Relaxed structures: P63/mmc Nb2AlC(0001) on P-31m SrSb2O6(11-20)

6 cells of Nb2AlC(0001) on 1 of SrSb2O6(11-20), with [1-100] along [0001]; the film is strained by −0.3% and −1.4% in the plane and +0.9% along its normal. The learned potential PET-MAD placed the film on the substrate, for up to three pairs of terminations. DFT then relaxed up to 6 Å on each side of the interface, with the rest of the substrate held and the rest of the film rigid, and the same atoms of each slab alone.

The interface (12 Al, 12 C, 24 Nb, 42 O, 14 Sb and 7 Sr atoms), relaxed in r2SCAN+rVV10:
111
Lattice="5.3474 0 0 0 9.1558 0 0 0 44.8" pbc="T T F"
O 1.588 1.703 6.746
O 1.588 7.448 6.743
O 1.15 4.577 7.327
Sb 2.303 3.039 7.809
Sb 2.304 6.115 7.807
Sr 0.118 9.154 7.758
O 3.579 4.576 8.073
O 3.697 1.841 8.735
O 3.698 7.312 8.735
O 1.461 2.849 9.57
O 1.457 6.308 9.564
O 1.571 -0.001 9.777
Sr 5.216 4.577 10.331
Sb 2.681 1.53 10.433
Sb 2.68 7.623 10.431
O 3.814 9.153 11.034
O 3.788 2.849 11.432
O 3.786 6.303 11.431
O 1.566 1.726 12.086
O 1.566 7.43 12.086
O 1.566 4.578 12.432
Sr 0 0 13.082
Sb 2.674 3.052 13.082
Sb 2.674 6.104 13.082
O 3.781 4.578 13.733
O 3.781 1.726 14.079
O 3.781 7.43 14.079
O 1.566 2.852 14.729
O 1.566 6.303 14.729
O 1.566 0 15.075
Sb 2.674 1.526 15.725
Sr 0 4.578 15.725
Sb 2.674 7.63 15.725
O 3.781 0 16.376
O 3.781 2.852 16.722
O 3.781 6.303 16.722
O 1.566 1.726 17.372
O 1.566 7.43 17.372
O 1.566 4.578 17.718
Sr 0 0 18.368
Sb 2.674 3.052 18.368
Sb 2.674 6.104 18.368
O 3.781 4.578 19.019
O 3.74 1.7 19.369
O 3.743 7.43 19.393
O 1.545 2.866 19.991
O 1.554 6.249 20.011
O 1.449 9.126 20.471
Sb 2.622 1.549 21.014
Sb 2.622 7.559 21.044
Sr 5.344 4.545 21.114
O 3.659 9.133 21.611
O 3.86 2.697 22.09
O 3.853 6.406 22.144
O 1.499 1.828 22.588
O 1.513 7.272 22.643
O 1.78 4.497 22.89
Sr 0.076 0.003 23.08
Sb 2.713 2.943 23.816
Sb 2.679 6.039 23.808
O 5.319 1.529 25.126
O 0.067 4.682 25.133
O 5.253 7.797 25.137
Nb 3.501 1.67 26.23
Nb 3.553 4.67 26.202
Nb 0.787 3.158 26.305
Nb 0.798 6.211 26.303
Nb 3.522 7.72 26.306
Nb 0.84 0.106 26.359
C 4.375 0.11 27.529
C 4.375 3.159 27.534
C 1.721 4.678 27.529
C 4.377 6.192 27.536
C 1.72 1.641 27.564
C 1.72 7.716 27.576
Nb 2.617 0.101 28.783
Nb 5.274 1.625 28.788
Nb 2.604 3.154 28.761
Nb 5.269 4.678 28.784
Nb 2.603 6.197 28.77
Nb 5.281 7.727 28.794
Al 0.836 0.099 31.047
Al 3.51 1.625 31.047
Al 0.836 3.151 31.047
Al 3.51 4.677 31.047
Al 0.836 6.203 31.047
Al 3.51 7.729 31.047
Nb 2.614 0.097 33.294
Nb 5.288 1.623 33.294
Nb 2.614 3.149 33.294
Nb 5.288 4.675 33.294
Nb 2.614 6.201 33.294
Nb 5.288 7.726 33.294
C 4.396 0.096 34.559
C 1.722 1.622 34.559
C 4.396 3.148 34.559
C 1.722 4.674 34.559
C 4.396 6.2 34.559
C 1.722 7.726 34.559
Nb 0.827 0.095 35.806
Nb 3.501 1.621 35.806
Nb 0.827 3.147 35.806
Nb 3.501 4.673 35.806
Nb 0.827 6.199 35.806
Nb 3.501 7.724 35.806
Al 2.593 0.097 38.037
Al 5.267 1.623 38.037
Al 2.593 3.149 38.037
Al 5.267 4.675 38.037
Al 2.593 6.201 38.037
Al 5.267 7.727 38.037

The strained slab of P63/mmc Nb2AlC(0001) alone (12 Al, 12 C and 24 Nb atoms), relaxed in r2SCAN+rVV10:
48
Lattice="5.3474 0 0 0 9.1558 0 0 0 25.6" pbc="T T F"
Nb 0.825 0.023 6.917
Nb 3.498 1.549 6.917
Nb 0.825 3.075 6.917
Nb 3.498 4.601 6.917
Nb 0.825 6.127 6.917
Nb 3.498 7.653 6.917
C 4.375 0.023 8.121
C 1.701 1.549 8.121
C 4.375 3.075 8.121
C 1.701 4.601 8.121
C 4.375 6.127 8.121
C 1.701 7.652 8.121
Nb 2.583 0.023 9.395
Nb 5.256 1.548 9.395
Nb 2.583 3.075 9.395
Nb 5.256 4.601 9.395
Nb 2.583 6.126 9.395
Nb 5.256 7.652 9.395
Al 0.822 0.023 11.657
Al 3.495 1.549 11.657
Al 0.822 3.075 11.657
Al 3.495 4.601 11.657
Al 0.822 6.127 11.657
Al 3.495 7.653 11.657
Nb 2.6 0.021 13.904
Nb 5.273 1.547 13.904
Nb 2.6 3.073 13.904
Nb 5.273 4.599 13.904
Nb 2.6 6.125 13.904
Nb 5.273 7.651 13.904
C 4.381 0.02 15.169
C 1.708 1.546 15.169
C 4.381 3.072 15.169
C 1.708 4.598 15.169
C 4.381 6.124 15.169
C 1.708 7.65 15.169
Nb 0.813 0.019 16.416
Nb 3.487 1.545 16.416
Nb 0.813 3.071 16.416
Nb 3.487 4.597 16.416
Nb 0.813 6.123 16.416
Nb 3.487 7.649 16.416
Al 2.579 0.021 18.647
Al 5.253 1.547 18.647
Al 2.579 3.073 18.647
Al 5.253 4.599 18.647
Al 2.579 6.125 18.647
Al 5.253 7.651 18.647
